Relaxed point defects in ScMgCu4 (F-43m)

Each is one defect in a periodic cell, named by the atoms that it adds and removes. Nearby atoms may have rearranged, and its site needn't be the most stable one. Unless it was free, the lattice is the bulk crystal's, which may come from another functional.

One Sc vacancy (Cu32Mg8Sc7), relaxed in r2SCAN:
47
Lattice="7.0017 0 -7.0017 -7.0017 -7.0017 0 0 7.0017 -7.0017" pbc="T T T"
Sc 3.501 3.501 -13.938
Mg 1.58 1.58 -12.423
Mg 5.421 5.421 -12.423
Cu 4.366 2.636 -11.367
Cu 2.636 4.366 -11.367
Cu 0.899 -0.899 -11.331
Cu -0.899 0.899 -11.331
Sc 3.501 0.066 -10.503
Sc 0.066 3.501 -10.503
Sc 6.936 3.501 -10.503
Sc 3.501 6.936 -10.503
Cu -0.878 -0.878 -9.641
Cu 0.878 0.878 -9.641
Cu 2.636 2.636 -9.638
Cu 4.366 4.366 -9.638
Mg 1.755 -1.755 -8.756
Mg -1.755 1.755 -8.756
Mg 5.421 1.58 -8.582
Mg 1.58 5.421 -8.582
Cu 0.899 -4.329 -7.901
Cu -0.878 -2.639 -7.88
Cu -2.639 -0.878 -7.88
Cu 4.329 -0.899 -7.901
Cu -4.329 0.899 -7.901
Cu 2.639 0.878 -7.88
Cu 0.878 2.639 -7.88
Cu -0.899 4.329 -7.901
Sc 3.501 3.501 -7.067
Sc 0 0 -7.002
Cu -0.899 -4.329 -6.103
Cu 0.878 -2.639 -6.123
Cu -4.329 -0.899 -6.103
Cu 2.639 -0.878 -6.123
Cu -2.639 0.878 -6.123
Cu 4.329 0.899 -6.103
Cu -0.878 2.639 -6.123
Cu 0.899 4.329 -6.103
Mg -1.755 -1.755 -5.247
Mg 1.755 1.755 -5.247
Cu -2.634 -4.368 -4.368
Cu -4.368 -2.634 -4.368
Cu 0.878 -0.878 -4.362
Cu -0.878 0.878 -4.362
Cu -0.899 -0.899 -2.672
Cu 0.899 0.899 -2.672
Cu -4.368 -4.368 -2.634
Cu -2.634 -2.634 -2.634

One Mg vacancy (Cu32Mg7Sc8), relaxed in r2SCAN:
47
Lattice="7.0017 0 -7.0017 -7.0017 -7.0017 0 0 7.0017 -7.0017" pbc="T T T"
Sc 0.1 0.115 -13.88
Sc 3.41 3.411 -13.913
Cu 1.838 1.766 -12.269
Mg 5.249 5.234 -12.281
Cu 0.846 -0.838 -11.37
Cu 4.376 2.63 -11.371
Cu 2.626 4.363 -11.371
Sc 3.412 0.09 -10.592
Sc 0.1 3.378 -10.617
Sc 0.001 -3.491 -10.493
Sc 3.469 6.985 -10.486
Cu -0.878 -0.841 -9.661
Cu 0.846 0.867 -9.665
Cu 2.63 2.621 -9.645
Cu 4.374 4.381 -9.64
Mg 1.793 -1.751 -8.751
Mg 5.258 1.712 -8.748
Mg -1.752 1.779 -8.735
Mg 1.697 5.244 -8.745
Cu 0.871 -4.371 -7.858
Cu -0.868 -2.622 -7.881
Cu -2.628 -0.862 -7.882
Cu 4.391 -0.875 -7.86
Cu -4.376 0.868 -7.864
Cu 2.629 0.866 -7.883
Cu 0.862 2.623 -7.889
Cu -0.873 4.377 -7.878
Sc 0.001 -0.01 -7.012
Sc 3.499 3.511 -7.012
Cu -0.882 -4.374 -6.129
Cu 0.871 -2.644 -6.131
Cu -4.372 -0.857 -6.122
Cu 2.641 -0.872 -6.122
Cu -2.626 0.868 -6.131
Cu 4.385 0.878 -6.113
Cu -0.872 2.627 -6.128
Cu 0.862 4.388 -6.124
Mg 1.747 1.749 -5.25
Mg -1.744 -1.755 -5.213
Cu -2.616 -4.389 -4.379
Cu -4.373 -2.619 -4.367
Cu 0.865 -0.884 -4.369
Cu -0.874 0.869 -4.37
Cu -4.36 -4.381 -2.629
Cu -2.611 -2.643 -2.626
Cu -0.877 -0.878 -2.623
Cu 0.865 0.868 -2.617

One Cu vacancy (Cu31Mg8Sc8), relaxed in r2SCAN:
47
Lattice="7.0017 0 -7.0017 -7.0017 -7.0017 0 0 7.0017 -7.0017" pbc="T T T"
Sc 0.003 0.003 -14
Sc 3.499 3.499 -13.998
Mg 1.749 1.749 -12.255
Mg 5.251 5.251 -12.269
Cu 0.86 -0.879 -11.371
Cu -0.879 0.86 -11.371
Cu 4.375 2.656 -11.347
Cu 2.656 4.375 -11.347
Sc 3.499 0.005 -10.504
Sc 0.005 3.499 -10.504
Cu -0.889 -0.889 -9.627
Cu 0.873 0.873 -9.633
Cu 2.656 2.656 -9.629
Mg 1.753 -1.751 -8.752
Mg 5.251 1.735 -8.753
Mg -1.751 1.753 -8.752
Mg 1.735 5.251 -8.753
Cu 0.86 -4.369 -7.88
Cu -0.889 -2.625 -7.891
Cu -2.625 -0.889 -7.891
Cu 4.373 -0.874 -7.875
Cu -4.369 0.86 -7.88
Cu 2.637 0.879 -7.879
Cu 0.879 2.637 -7.879
Cu -0.874 4.373 -7.875
Sc -3.507 -3.507 -6.975
Sc 0 0 -7.001
Cu -0.879 -4.369 -6.141
Cu 0.873 -2.631 -6.129
Cu -4.369 -0.879 -6.141
Cu 2.637 -0.877 -6.123
Cu -2.631 0.873 -6.129
Cu 4.369 0.873 -6.128
Cu -0.877 2.637 -6.123
Cu 0.873 4.369 -6.128
Mg 1.744 1.744 -5.257
Mg -1.751 -1.751 -5.248
Cu -2.628 -4.37 -4.37
Cu -4.37 -2.628 -4.37
Cu 0.879 -0.877 -4.365
Cu -0.877 0.879 -4.365
Sc -3.507 -6.975 -3.507
Sc -6.975 -3.507 -3.507
Cu -4.37 -4.37 -2.628
Cu -2.629 -2.629 -2.629
Cu -0.874 -0.874 -2.629
Cu 0.873 0.873 -2.633
